Relaxed point defects in PbB2O4 (P21/c)

Each is one defect in a periodic cell, named by the atoms that it adds and removes. Nearby atoms may have rearranged, and its site needn't be the most stable one. Unless it was free, the lattice is the bulk crystal's, which may come from another functional.

One O vacancy (B40O79Pb20), relaxed in r2SCAN:
139
Lattice="9.5256 0 4.6953 19.0513 11.5372 9.3907 -17.9007 0 4.6858" pbc="T T T"
Pb 0.56 1.156 1.597
O 4.023 2.75 2.377
O -3.131 1.31 3.304
O 2.298 1.264 3.309
B 2.894 2.641 3.322
O -10.631 0.132 4.134
O -5.121 0.126 4.127
O 5.847 0.122 4.148
B 1.546 0.893 4.515
B -9.442 0.979 4.453
B -3.929 0.967 4.469
B 7.041 0.963 4.47
O 3.316 2.937 4.719
O -2.151 2.985 4.719
O 8.824 2.965 4.722
O -4.332 2.133 5.209
O 1.134 2.093 5.221
O 6.643 2.129 5.215
O 1.612 4.429 5.632
O 7.101 4.444 5.638
B -3.283 3.092 5.662
B 2.189 3.068 5.661
B 7.689 3.088 5.658
Pb -0.831 1.117 6.16
Pb -11.851 1.176 6.225
Pb -6.368 1.17 6.224
Pb 4.613 1.162 6.237
O 5.121 5.627 6.483
O 10.594 5.643 6.525
B 0.837 4.81 6.801
B 6.315 4.789 6.812
B 11.786 4.792 6.844
O -8.362 2.782 7.057
O -2.882 2.789 7.071
O 2.6 2.776 7.065
O 8.1 2.794 7.07
B 5.812 6.729 7.266
B 11.297 6.754 7.286
O -10.54 3.626 7.555
O -5.064 3.639 7.558
O 5.913 3.622 7.555
O 11.38 3.611 7.573
O 0.433 3.657 7.562
O 1.53 5.922 7.568
O 7.004 5.888 7.596
O 12.48 5.896 7.621
O -10.078 1.309 7.98
O -4.614 1.322 7.982
O 0.861 1.325 7.972
B -9.491 2.664 8
B -4.019 2.674 8.004
B 1.464 2.676 8
B 6.965 2.672 8.01
O 5.026 7.076 8.438
O 15.985 7.079 8.44
B 15.409 8.44 8.425
B 9.929 8.498 8.415
O 10.539 7.149 8.46
Pb -7.08 4.577 8.585
Pb -1.591 4.574 8.562
Pb 3.898 4.584 8.584
Pb 9.354 4.602 8.59
Pb 14.861 4.573 8.581
O -6.592 0.132 8.818
O 16.463 9.393 8.871
B -5.406 0.975 9.151
O -3.618 2.971 9.418
O 1.879 2.966 9.408
O 8.799 8.6 9.357
O 14.28 8.566 9.367
B 16.068 10.559 9.62
O -5.813 2.14 9.896
O -0.313 2.147 9.895
O 17.262 11.398 9.945
Pb -4.183 6.932 10.185
Pb 1.297 6.939 10.188
Pb 12.295 6.939 10.198
Pb 17.761 6.942 10.192
Pb 6.793 6.967 10.199
B 0.748 3.093 10.347
O 0.174 4.453 10.335
O 5.656 4.45 10.336
B -4.755 3.083 10.356
O -5.327 4.447 10.355
B 3.716 8.86 10.765
B 9.215 8.905 10.756
B 14.697 8.859 10.776
B 20.168 8.863 10.762
O 15.295 10.211 10.802
O 20.745 10.222 10.777
O 9.799 10.277 10.77
O -1.814 5.627 11.177
O 3.676 5.641 11.172
O 9.176 5.658 11.156
O -0.726 7.896 11.206
O 4.768 7.907 11.215
O 10.263 7.944 11.205
O 15.738 7.892 11.216
O 21.223 7.906 11.211
B -0.616 4.794 11.506
B 4.868 4.801 11.505
O -2.904 8.742 11.701
O 2.58 8.738 11.699
O 13.563 8.745 11.713
O 8.082 8.785 11.699
O 19.032 8.753 11.699
B 9.859 6.764 11.938
B -1.128 6.733 11.955
B 4.364 6.739 11.957
O 0.068 5.897 12.288
O 5.559 5.901 12.287
Pb 6.067 10.381 12.537
Pb 22.533 10.367 12.509
Pb 11.563 10.359 12.565
Pb 17.052 10.385 12.553
O 3.579 7.085 13.13
O 9.068 7.101 13.109
B 2.992 8.44 13.108
B 13.971 8.435 13.116
B 8.485 8.458 13.105
O 20.471 9.515 13.515
O 4.035 9.405 13.55
O 9.531 9.412 13.564
O 15.024 9.393 13.567
O 1.857 8.554 14.044
O 7.347 8.563 14.044
O 12.837 8.551 14.053
B 3.628 10.57 14.291
B 9.12 10.575 14.308
B 14.613 10.562 14.306
B 20.136 10.668 14.312
O 4.816 11.415 14.629
O 10.307 11.423 14.634
O 15.802 11.398 14.644
O 21.36 11.409 14.694
B 7.755 8.86 15.456
O 8.338 10.219 15.479
O 13.818 10.219 15.473
Pb 10.109 10.366 17.231
